Relaxed structures from a DFT study of these cases:
- bis(tert-butylimido)bis(dimethylamido)molybdenum adsorbed on a full inhibitor layer of (dimethylamino)trimethylsilane (bound by SiMe3(NMe2) → SiC5H14N* + ½ H2; 2.0 per nm²) on bare Mo(110)
- the reaction [C5H14NSi]* + Mo(NtBu)2(NMe2)2 → NMe2* + [C5H14NSi]Mo(NtBu)2(NMe2)* (Mo(NtBu)2(NMe2)2 = bis(tert-butylimido)bis(dimethylamido)molybdenum) at a full inhibitor layer of (dimethylamino)trimethylsilane (bound by SiMe3(NMe2) → SiC5H14N* + ½ H2; 2.0 per nm²) on bare Mo(110)
- the reaction Mo(NtBu)2(NMe2)2 → Mo(NtBu)2(NMe2)* + NMe2* (Mo(NtBu)2(NMe2)2 = bis(tert-butylimido)bis(dimethylamido)molybdenum) at a full inhibitor layer of (dimethylamino)trimethylsilane (bound by SiMe3(NMe2) → SiC5H14N* + ½ H2; 2.0 per nm²) on bare Mo(110)
- the reaction Mo(NtBu)2(NMe2)2 → Mo(NtBu)(NMe2)2* + NtBu* (Mo(NtBu)2(NMe2)2 = bis(tert-butylimido)bis(dimethylamido)molybdenum) at a full inhibitor layer of (dimethylamino)trimethylsilane (bound by SiMe3(NMe2) → SiC5H14N* + ½ H2; 2.0 per nm²) on bare Mo(110)
- bis(tert-butylimido)bis(dimethylamido)molybdenum adsorbed on a full inhibitor layer of (dimethylamino)trimethylsilane (bound by SiMe3(NMe2) → SiC5H14N* + ½ H2; 2.0 per nm²), less one molecule per cell, on bare Mo(110)
- the reaction Mo(NtBu)2(NMe2)2 → Mo(NtBu)(NMe2)2* + NtBu* (Mo(NtBu)2(NMe2)2 = bis(tert-butylimido)bis(dimethylamido)molybdenum) at a full inhibitor layer of (dimethylamino)trimethylsilane (bound by SiMe3(NMe2) → SiC5H14N* + ½ H2; 2.0 per nm²), less one molecule per cell, on bare Mo(110)

They can include metastable forms and reference structures, such as a clean host or a free molecule. Learned potentials proposed many of the starting structures, and made any amorphous part.

A slab (C27H72Mo89N7Si3, net moment 0.9 μB), relaxed in r2SCAN+rVV10 with the first 44 atoms held:
198
Lattice="12.9631 0 0 -6.1003 11.8623 0 0 0 30" pbc="T T F"
Mo 6.482 0 6
Mo 9.15 0.539 6
Mo 11.819 1.078 6
Mo 1.525 1.618 6
Mo 4.194 2.157 6
Mo 6.863 2.696 6
Mo 9.532 3.235 6
Mo -0.762 3.774 6
Mo 1.906 4.314 6
Mo 4.575 4.853 6
Mo 7.244 5.392 6
Mo -3.05 5.931 6
Mo -0.381 6.47 6
Mo 2.288 7.01 6
Mo 4.957 7.549 6
Mo 7.625 8.088 6
Mo -2.669 8.627 6
Mo 0 9.166 6
Mo 2.669 9.706 6
Mo 5.338 10.245 6
Mo -4.957 10.784 6
Mo -2.288 11.323 6
Mo 0 0 8.223
Mo 2.669 0.539 8.223
Mo 5.338 1.078 8.223
Mo 8.007 1.618 8.223
Mo 10.676 2.157 8.223
Mo 0.381 2.696 8.223
Mo 3.05 3.235 8.223
Mo 5.719 3.774 8.223
Mo 8.388 4.314 8.223
Mo -1.906 4.853 8.223
Mo 0.763 5.392 8.223
Mo 3.431 5.931 8.223
Mo 6.1 6.47 8.223
Mo 8.769 7.01 8.223
Mo -1.525 7.549 8.223
Mo 1.144 8.088 8.223
Mo 3.813 8.627 8.223
Mo 6.482 9.166 8.223
Mo -3.813 9.706 8.223
Mo -1.144 10.245 8.223
Mo 1.525 10.784 8.223
Mo 4.194 11.323 8.223
Mo 9.147 0.545 10.446
Mo 1.914 4.295 10.444
Mo -2.686 8.639 10.438
Mo 6.49 0.015 10.465
Mo 11.825 1.09 10.463
Mo 1.526 1.619 10.47
Mo 4.2 2.14 10.47
Mo 6.852 2.695 10.452
Mo 9.538 3.24 10.46
Mo -0.765 3.782 10.456
Mo 4.582 4.86 10.472
Mo 7.232 5.383 10.472
Mo -3.045 5.941 10.46
Mo -0.383 6.462 10.452
Mo 2.307 7.026 10.459
Mo 4.961 7.558 10.451
Mo 7.608 8.072 10.47
Mo -0.002 9.176 10.456
Mo 2.678 9.725 10.462
Mo 5.344 10.214 10.452
Mo -4.954 10.794 10.467
Mo -2.286 11.322 10.457
Mo 3.385 5.994 12.545
Mo -1.109 10.197 12.549
Mo 5.34 1.103 12.611
Mo 8.04 1.599 12.595
Mo 10.766 2.226 12.593
Mo 3.004 3.29 12.606
Mo 8.432 4.306 12.564
Mo 0.736 5.467 12.568
Mo 8.761 7.004 12.58
Mo -1.497 7.535 12.612
Mo 1.194 8.187 12.566
Mo 6.457 9.141 12.584
Mo -3.817 9.661 12.583
Mo 1.524 10.794 12.641
Mo 4.197 11.383 12.565
Mo 6.856 11.86 12.598
Mo 2.683 0.464 12.666
Mo 0.44 2.649 12.673
Mo 5.665 3.787 12.651
Mo -1.897 4.855 12.678
Mo 6.137 6.427 12.704
Mo 3.767 8.678 12.765
N 5.973 5.02 14.442
C -0.873 5.907 14.397
C 2.676 11.776 14.361
H 9.917 0.086 14.457
H 0.259 5.808 14.547
H -1.001 7.044 14.545
C 1.625 3.018 14.605
H 2.674 3.42 14.693
H 8.099 4.839 14.692
H 5.043 0.285 14.819
H 8.389 0.887 14.768
H 3.902 5.18 14.863
N 2.939 0.42 15.044
H 10.024 3.419 15.045
H 4.421 1.947 15.107
H 1.046 3.814 15.094
N 3.436 8.988 15.229
H -2.494 10.281 15.192
H 6.715 11.73 15.154
C 7.154 4.775 15.266
H 1.665 7.82 15.345
H -4.251 10.479 15.325
C 4.295 0.895 15.374
C 4.856 5.014 15.379
H 3.165 6.91 15.483
H 5.307 8.03 15.453
H 5.378 9.791 15.52
H 9.336 6.587 15.574
H 0.18 9.656 15.552
C -3.289 10.919 15.599
Si 1.678 1.538 15.71
H 7.104 3.789 15.747
Si 2.55 10.509 15.722
C 2.674 7.838 15.764
C 4.793 8.921 15.824
H 4.782 4.056 15.919
C 0.096 0.583 15.952
H 12.24 1.304 15.993
H 7.253 5.542 16.05
H 10.376 2.066 16.129
C 10.212 3.151 16.094
Si -1.429 5.546 16.171
H 4.982 5.798 16.153
C 0.805 10.156 16.296
H 4.523 0.767 16.44
C -2.99 6.542 16.462
H 0.346 11.125 16.519
N -1.599 3.866 16.606
H 9.291 3.357 16.665
H -2.724 7.573 16.714
H -3.195 10.927 16.695
H 0.127 0.027 16.895
H 2.606 7.875 16.863
H 4.75 8.866 16.919
H 0.056 7.301 17.022
H 4.445 11.492 17.061
H 0.806 9.575 17.223
C 3.41 11.197 17.249
H 0.836 5.735 17.264
H 9.383 6.138 17.29
C -0.122 6.262 17.311
H 7.872 8.218 17.339
C 2.241 2.045 17.435
H 3.111 2.707 17.416
H 6.389 2.467 17.499
H 8.965 0.227 17.575
H 6.788 9.596 17.585
H 1.426 2.59 17.919
H -1.225 2.38 18.037
C -1.322 3.47 17.979
C 7.566 8.988 18.048
H 2.478 1.187 18.073
H 3.408 10.487 18.082
H -0.388 3.907 18.331
H -4.537 9.63 18.259
H 8.124 4.162 18.373
H -0.464 6.27 18.35
C 6.174 2.181 18.531
H 5.124 1.891 18.596
H 10.841 3.762 18.679
H 6.794 1.319 18.792
Mo 4.924 6.057 18.899
N 5.978 7.458 19.038
N 5.593 4.444 19.12
H 1.538 7.699 19.349
C 7.923 3.774 19.374
H 8.582 6.83 19.378
C 7.055 8.36 19.351
C 6.457 3.352 19.483
H 3.167 8.389 19.522
H 8.586 2.925 19.559
H 1.256 5.259 19.646
N 3.087 6.291 19.555
H 2.702 4.243 19.809
H 5.698 9.994 19.78
C 2.506 7.589 19.855
C 8.189 7.599 20.043
H 8.145 4.56 20.097
C 2.267 5.206 20.068
H -3.961 8.278 20.313
C 6.513 9.46 20.273
H 7.3 10.177 20.521
C 6.132 2.938 20.922
H 7.818 7.115 20.949
H 2.335 7.704 20.934
H 5.087 2.631 21.001
H 6.766 2.104 21.232
H 2.173 5.272 21.161
H 6.132 9.026 21.199
H 6.298 3.776 21.6

A slab (C27H72Mo89N7Si3), relaxed in r2SCAN+rVV10 with the first 44 atoms held:
198
Lattice="12.9631 0 0 -6.1003 11.8623 0 0 0 30" pbc="T T F"
Mo 6.482 0 6
Mo 9.15 0.539 6
Mo 11.819 1.078 6
Mo 1.525 1.618 6
Mo 4.194 2.157 6
Mo 6.863 2.696 6
Mo 9.532 3.235 6
Mo -0.762 3.774 6
Mo 1.906 4.314 6
Mo 4.575 4.853 6
Mo 7.244 5.392 6
Mo -3.05 5.931 6
Mo -0.381 6.47 6
Mo 2.288 7.01 6
Mo 4.957 7.549 6
Mo 7.625 8.088 6
Mo -2.669 8.627 6
Mo 0 9.166 6
Mo 2.669 9.706 6
Mo 5.338 10.245 6
Mo -4.957 10.784 6
Mo -2.288 11.323 6
Mo 0 0 8.223
Mo 2.669 0.539 8.223
Mo 5.338 1.078 8.223
Mo 8.007 1.618 8.223
Mo 10.676 2.157 8.223
Mo 0.381 2.696 8.223
Mo 3.05 3.235 8.223
Mo 5.719 3.774 8.223
Mo 8.388 4.314 8.223
Mo -1.906 4.853 8.223
Mo 0.763 5.392 8.223
Mo 3.431 5.931 8.223
Mo 6.1 6.47 8.223
Mo 8.769 7.01 8.223
Mo -1.525 7.549 8.223
Mo 1.144 8.088 8.223
Mo 3.813 8.627 8.223
Mo 6.482 9.166 8.223
Mo -3.813 9.706 8.223
Mo -1.144 10.245 8.223
Mo 1.525 10.784 8.223
Mo 4.194 11.323 8.223
Mo 6.459 0.012 10.445
Mo -0.771 3.757 10.412
Mo 7.253 5.387 10.435
Mo 4.958 7.515 10.446
Mo -2.289 11.293 10.45
Mo 9.141 0.543 10.459
Mo 11.824 1.085 10.458
Mo 1.517 1.621 10.457
Mo 4.169 2.139 10.452
Mo 6.846 2.677 10.464
Mo 9.542 3.222 10.464
Mo 1.919 4.331 10.471
Mo 4.575 4.858 10.463
Mo -3.045 5.935 10.462
Mo -0.385 6.453 10.469
Mo 2.304 7.025 10.464
Mo 7.642 8.107 10.481
Mo -2.673 8.627 10.461
Mo -0.005 9.153 10.455
Mo 2.661 9.721 10.45
Mo 5.344 10.23 10.471
Mo -4.941 10.807 10.481
Mo 5.717 3.767 12.529
Mo 10.668 2.187 12.592
Mo 0.393 2.695 12.591
Mo 3.053 3.264 12.603
Mo 8.378 4.304 12.558
Mo 0.787 5.401 12.558
Mo 6.12 6.484 12.578
Mo 8.752 6.978 12.567
Mo -1.472 7.504 12.623
Mo 1.098 8.011 12.618
Mo 6.487 9.167 12.576
Mo -1.14 10.223 12.558
Mo 1.543 10.736 12.568
Mo 4.212 11.4 12.609
Mo 2.671 0.557 12.698
Mo 5.351 1.02 12.66
Mo 7.96 1.646 12.684
Mo -1.947 4.858 12.681
Mo 3.778 8.636 12.702
Mo 6.786 11.818 12.684
Mo 3.46 5.922 12.791
Mo -3.807 9.714 12.778
C 2.006 2.181 14.131
C 3.106 10.227 14.078
N 6.576 1.311 14.445
H 0.941 2.236 14.517
H 3.927 10.932 14.494
C -2.085 6.118 14.605
H 6.331 3.394 14.704
H -1.329 6.96 14.698
H 6.047 11.847 14.729
H -3.068 6.602 14.798
H 0.602 11.09 14.83
H 5.876 6.815 14.904
Si -4.231 11.582 14.936
H 2.582 2.468 15.016
H 10.008 3.05 15.016
Si 3.296 7.82 15.031
H 2.482 10.166 14.972
N 3.894 6.071 15.09
N -3.894 9.759 15.089
H 5.74 5.065 15.239
C 6.246 2.457 15.279
H 8.376 4.871 15.341
H 0.909 7.014 15.349
H 7.094 9.06 15.27
H -1.845 10.207 15.334
C 6.698 0.183 15.368
H 0.231 4.127 15.454
C 5.31 6.041 15.456
H -2.261 8.505 15.542
C -6.065 11.821 15.452
H 2.161 5.015 15.609
H 5.238 2.373 15.71
H 8.327 7.866 15.65
C 8.067 8.927 15.748
C -2.596 9.521 15.736
C 1.562 7.75 15.83
H 1.048 8.715 15.772
H 3.665 4.131 15.862
C 3.188 5.114 15.94
H 7.621 0.259 15.963
H -0.027 0.919 15.973
H 5.846 0.146 16.063
H 6.959 2.563 16.11
C 9.94 2.912 16.107
H 6.613 11.033 16.154
H 9.054 2.315 16.323
Si -1.733 5.365 16.273
H 5.292 8.847 16.264
H 10.826 2.377 16.45
C -0.182 4.355 16.441
C 8.528 4.867 16.434
H 3.758 0.45 16.497
H 5.456 6.261 16.525
C 4.25 8.621 16.487
C 2.672 0.358 16.555
H 2.265 1.342 16.797
N 9.835 4.242 16.777
H 8.505 5.892 16.803
H 7.981 9.174 16.82
H 3.762 9.559 16.763
H -2.663 9.67 16.823
H 7.712 4.311 16.901
H 1.655 7.49 16.892
H -0.345 3.41 16.962
H 0.554 4.921 17.016
H 3.21 5.425 16.997
H -0.959 7.438 17.286
H 4.221 7.969 17.369
H -3.669 11.55 17.388
C -1.712 6.703 17.585
H -2.664 7.228 17.69
H 8.487 0.027 17.951
H 6.457 1.581 18.035
H -1.431 6.32 18.567
H 11.554 1.498 18.703
H 7.998 7.447 18.779
H 0.21 2.181 18.928
Mo 9.763 3.822 18.909
H 6.789 6.156 18.878
C 2.355 11.857 19.041
C 6.502 1.578 19.124
N 8.795 2.38 19.131
H 1.703 11.033 19.342
C -0.797 2.115 19.362
H 3.363 11.655 19.408
H 5.835 0.794 19.491
H 6.144 2.542 19.49
N -1.371 3.439 19.518
C 7.385 6.858 19.464
C 7.935 1.324 19.603
N 9.166 5.255 19.722
H 0.424 4.475 19.855
H 6.708 7.535 19.988
H -0.711 1.605 20.331
C -0.543 4.291 20.345
H -1.031 5.247 20.522
C 8.268 6.103 20.465
H -3.21 7.677 20.602
H 6.815 4.542 20.823
C 7.985 1.299 21.135
H -0.336 3.816 21.314
C 9.117 7.094 21.27
C 7.399 5.261 21.401
H 7.375 0.478 21.517
H 9.012 1.161 21.477
H 7.606 2.237 21.542
H 8.475 7.778 21.829
H 6.713 5.898 21.964
H -3.21 6.559 21.978
H 8.024 4.711 22.105

A slab (C27H72Mo89N7Si3), relaxed in r2SCAN+rVV10 with the first 44 atoms held:
198
Lattice="12.9631 0 0 -6.1003 11.8623 0 0 0 30" pbc="T T F"
Mo 6.482 0 6
Mo 9.15 0.539 6
Mo 11.819 1.078 6
Mo 1.525 1.618 6
Mo 4.194 2.157 6
Mo 6.863 2.696 6
Mo 9.532 3.235 6
Mo -0.762 3.774 6
Mo 1.906 4.314 6
Mo 4.575 4.853 6
Mo 7.244 5.392 6
Mo -3.05 5.931 6
Mo -0.381 6.47 6
Mo 2.288 7.01 6
Mo 4.957 7.549 6
Mo 7.625 8.088 6
Mo -2.669 8.627 6
Mo 0 9.166 6
Mo 2.669 9.706 6
Mo 5.338 10.245 6
Mo -4.957 10.784 6
Mo -2.288 11.323 6
Mo 0 0 8.223
Mo 2.669 0.539 8.223
Mo 5.338 1.078 8.223
Mo 8.007 1.618 8.223
Mo 10.676 2.157 8.223
Mo 0.381 2.696 8.223
Mo 3.05 3.235 8.223
Mo 5.719 3.774 8.223
Mo 8.388 4.314 8.223
Mo -1.906 4.853 8.223
Mo 0.763 5.392 8.223
Mo 3.431 5.931 8.223
Mo 6.1 6.47 8.223
Mo 8.769 7.01 8.223
Mo -1.525 7.549 8.223
Mo 1.144 8.088 8.223
Mo 3.813 8.627 8.223
Mo 6.482 9.166 8.223
Mo -3.813 9.706 8.223
Mo -1.144 10.245 8.223
Mo 1.525 10.784 8.223
Mo 4.194 11.323 8.223
Mo -0.772 3.756 10.397
Mo 4.578 4.86 10.448
Mo 7.251 5.393 10.441
Mo 4.952 7.519 10.443
Mo -2.289 11.286 10.446
Mo 6.462 0.014 10.45
Mo 9.141 0.543 10.456
Mo 11.832 1.083 10.451
Mo 1.518 1.623 10.456
Mo 4.169 2.139 10.458
Mo 6.846 2.683 10.463
Mo 9.537 3.215 10.465
Mo 1.914 4.336 10.474
Mo -3.052 5.935 10.463
Mo -0.383 6.453 10.474
Mo 2.312 7.025 10.485
Mo 7.629 8.113 10.468
Mo -2.679 8.609 10.474
Mo -0.002 9.151 10.46
Mo 2.662 9.723 10.459
Mo 5.345 10.23 10.469
Mo -4.935 10.801 10.493
Mo 5.355 0.998 12.641
Mo 10.647 2.19 12.587
Mo 0.377 2.733 12.583
Mo 3.096 3.307 12.562
Mo 5.711 3.799 12.559
Mo 8.337 4.26 12.566
Mo -1.937 4.835 12.638
Mo 0.752 5.408 12.573
Mo 6.101 6.46 12.566
Mo 8.781 6.939 12.605
Mo -1.484 7.528 12.639
Mo 1.076 8.042 12.633
Mo 6.499 9.136 12.574
Mo -1.157 10.219 12.566
Mo 1.558 10.741 12.575
Mo 4.235 11.405 12.592
Mo 2.669 0.538 12.717
Mo 7.944 1.66 12.714
Mo 3.8 8.622 12.719
Mo 6.789 11.849 12.664
Mo 3.437 5.969 12.824
Mo -3.81 9.709 12.785
C 1.962 2.168 14.042
C 3.177 10.246 14.072
H 2.873 2.753 14.441
C -2.471 6.148 14.429
N 6.539 1.321 14.456
H 4.012 10.952 14.465
H 9.444 6.528 14.632
H 6.125 3.392 14.744
H -1.816 7.053 14.652
H 12.156 0.106 14.767
H 0.671 11.104 14.826
H 1.322 2.17 14.929
Si -4.262 11.531 14.93
Si 3.211 7.792 15.025
H 6.746 9.322 15.043
H 2.57 10.218 14.973
N 3.277 5.938 15.139
N -4.132 9.689 15.086
H 9.145 2.891 15.161
H 1.194 5.689 15.211
H 0.635 8.073 15.214
C 6.016 2.421 15.258
H -1.168 2.924 15.319
H 7.907 5.074 15.31
C 6.689 0.189 15.373
H 5.366 5.79 15.415
H 7.741 7.918 15.432
C 0.043 0.064 15.487
H 4.961 2.256 15.516
H -2.064 9.718 15.534
H 2.141 4.229 15.573
C 7.646 8.998 15.584
H 0.101 4.057 15.688
C 2.091 5.31 15.712
H 4.446 4.319 15.763
H -2.877 8.183 15.836
C 1.528 8.21 15.843
C 4.442 5.407 15.854
C -2.986 9.263 15.899
H 5.807 0.087 16.022
H 7.577 0.303 16.015
H 0.044 1.044 15.97
C -0.882 3.724 16.004
Si -2.072 5.154 15.987
H 6.563 2.543 16.204
H 1.512 9.245 16.193
H 6.591 11.191 16.232
C 9.225 2.94 16.261
H 5.397 7.936 16.306
C 8.119 5.111 16.392
C 4.388 8.329 16.427
H 4.455 9.419 16.448
H 3.822 0.052 16.483
C 2.755 0.272 16.496
H 2.64 1.355 16.586
H 10.094 2.362 16.567
H 8.337 2.504 16.708
N 9.362 4.358 16.716
H 8.236 6.152 16.698
H 1.405 7.584 16.73
H 7.476 9.203 16.653
H 2 5.517 16.791
H -0.695 6.993 16.816
H 7.27 4.681 16.927
H 4.406 5.671 16.921
H -0.811 3.341 17.03
H -3.129 9.533 16.956
C -1.461 6.365 17.279
H 4.006 7.995 17.399
H -3.778 11.677 17.394
H -2.246 7.024 17.652
H 6.461 1.187 18.15
H -1.009 5.862 18.137
H 5.484 3.503 18.183
H 8.652 8.053 18.478
H 11.98 1.503 18.707
H 10.219 1.348 18.838
Mo 9.329 4.151 18.885
H 7.159 7.218 18.934
C 6.501 1.198 19.24
N 7.943 3.137 19.241
C 11.102 1.78 19.309
C 5.546 3.518 19.273
C 8.02 7.768 19.32
N 10.985 3.223 19.404
H 0.078 3.652 19.495
H 7.324 0.559 19.562
H 5.564 0.782 19.619
H 5.698 4.549 19.597
N 9.279 5.737 19.62
H 4.594 3.16 19.67
C 6.696 2.628 19.758
H 7.661 8.679 19.804
H -2.283 7.958 20
C -0.841 3.816 20.076
H -0.985 4.887 20.201
H 11.222 1.328 20.303
C 8.808 6.908 20.314
C -2.935 7.681 20.829
H -0.69 3.363 21.066
H 7.036 5.956 21.11
C 6.762 2.626 21.288
H -3.252 8.59 21.345
C 7.909 6.494 21.481
H -2.365 7.066 21.528
H 7.595 2.007 21.628
H 5.836 2.224 21.705
H 6.909 3.638 21.665
H 7.569 7.375 22.031
H 8.453 5.841 22.167

A slab (C15H42Mo88N3Si3), relaxed in r2SCAN+rVV10 with the first 44 atoms held:
151
Lattice="12.9631 0 0 -6.1003 11.8623 0 0 0 25" pbc="T T F"
Mo 6.482 0 6
Mo 9.15 0.539 6
Mo 11.819 1.078 6
Mo 1.525 1.618 6
Mo 4.194 2.157 6
Mo 6.863 2.696 6
Mo 9.532 3.235 6
Mo -0.762 3.774 6
Mo 1.906 4.314 6
Mo 4.575 4.853 6
Mo 7.244 5.392 6
Mo -3.05 5.931 6
Mo -0.381 6.47 6
Mo 2.288 7.01 6
Mo 4.957 7.549 6
Mo 7.625 8.088 6
Mo -2.669 8.627 6
Mo 0 9.166 6
Mo 2.669 9.706 6
Mo 5.338 10.245 6
Mo -4.957 10.784 6
Mo -2.288 11.323 6
Mo 0 0 8.223
Mo 2.669 0.539 8.223
Mo 5.338 1.078 8.223
Mo 8.007 1.618 8.223
Mo 10.676 2.157 8.223
Mo 0.381 2.696 8.223
Mo 3.05 3.235 8.223
Mo 5.719 3.774 8.223
Mo 8.388 4.314 8.223
Mo -1.906 4.853 8.223
Mo 0.763 5.392 8.223
Mo 3.431 5.931 8.223
Mo 6.1 6.47 8.223
Mo 8.769 7.01 8.223
Mo -1.525 7.549 8.223
Mo 1.144 8.088 8.223
Mo 3.813 8.627 8.223
Mo 6.482 9.166 8.223
Mo -3.813 9.706 8.223
Mo -1.144 10.245 8.223
Mo 1.525 10.784 8.223
Mo 4.194 11.323 8.223
Mo 6.452 0.011 10.436
Mo -0.76 3.758 10.384
Mo 4.579 4.857 10.45
Mo 4.953 7.513 10.445
Mo 9.138 0.531 10.455
Mo 11.826 1.081 10.453
Mo 1.526 1.619 10.452
Mo 4.183 2.142 10.459
Mo 6.875 2.716 10.468
Mo 9.546 3.23 10.464
Mo 1.915 4.336 10.468
Mo 7.251 5.39 10.454
Mo 9.892 5.914 10.458
Mo -0.381 6.466 10.469
Mo 2.308 7.025 10.495
Mo 7.617 8.116 10.459
Mo -2.683 8.608 10.474
Mo -0.001 9.165 10.469
Mo 2.661 9.713 10.464
Mo 5.337 10.23 10.471
Mo -4.942 10.799 10.494
Mo -2.288 11.275 10.454
Mo 5.352 1.071 12.576
Mo 8.011 1.616 12.569
Mo 10.705 2.179 12.573
Mo 0.392 2.716 12.564
Mo 3.121 3.287 12.58
Mo 5.713 3.781 12.579
Mo -1.933 4.844 12.578
Mo 0.739 5.387 12.572
Mo 6.075 6.458 12.577
Mo 8.761 6.94 12.573
Mo -1.51 7.534 12.617
Mo 6.489 9.136 12.571
Mo -1.165 10.253 12.573
Mo 1.525 10.792 12.61
Mo 4.228 11.384 12.595
Mo 2.658 0.521 12.7
Mo 1.046 8.074 12.659
Mo 3.775 8.623 12.729
Mo 6.791 11.819 12.675
Mo 8.358 4.219 12.761
Mo 3.41 5.969 12.808
Mo -3.819 9.699 12.795
C 1.945 2.145 14.027
C 3.121 10.267 14.087
C -2.593 6.185 14.308
H 2.875 2.675 14.451
H 9.371 6.72 14.506
H 3.988 10.888 14.515
H -1.846 6.896 14.746
H 12.201 0.078 14.788
H 0.344 8.206 14.815
H 1.292 2.14 14.905
H 0.829 5.666 14.93
H 2.436 10.279 14.938
Si -4.229 11.493 14.937
Si 2.951 7.726 14.957
N 2.941 5.867 15.061
H 6.798 9.233 15.122
N -4.085 9.653 15.104
H 9.353 2.071 15.163
H -1.342 2.901 15.216
N 8.529 4.042 15.159
H 7.585 2.158 15.275
H 1.716 4.181 15.362
H 6.454 4.154 15.415
C 0.087 0.026 15.51
C 1.685 5.26 15.499
H 7.272 5.716 15.499
H 7.84 7.869 15.526
C 1.187 8.203 15.542
H -2.008 9.745 15.504
C 8.522 2.628 15.601
Si 10.082 4.867 15.611
H 4.964 5.768 15.611
H 4.111 4.224 15.67
C 7.717 8.948 15.65
C 7.345 4.667 15.786
H -2.762 8.182 15.832
C 4.021 5.296 15.875
C -2.904 9.258 15.891
H 0.085 0.999 16.009
C -1.552 3.617 16.013
H 1.194 9.208 15.967
H -0.621 4.157 16.205
H 6.626 11.145 16.242
H 3.962 0.119 16.274
H 0.87 7.518 16.332
H 5.051 7.947 16.336
C 2.891 0.28 16.407
H 2.73 1.354 16.507
C 4.006 8.235 16.453
H 1.488 5.473 16.561
H 3.973 9.321 16.56
H 8.576 2.555 16.698
H 7.579 9.171 16.72
H 11.143 3.078 16.928
H 7.376 4.578 16.88
H 3.828 5.445 16.946
H -3.032 9.524 16.948
H 9.04 6.52 17.218
C 9.805 5.743 17.255
H -3.52 11.671 17.346
H 3.627 7.792 17.38
H -2.22 6.22 17.558
H 9.534 5.037 18.046
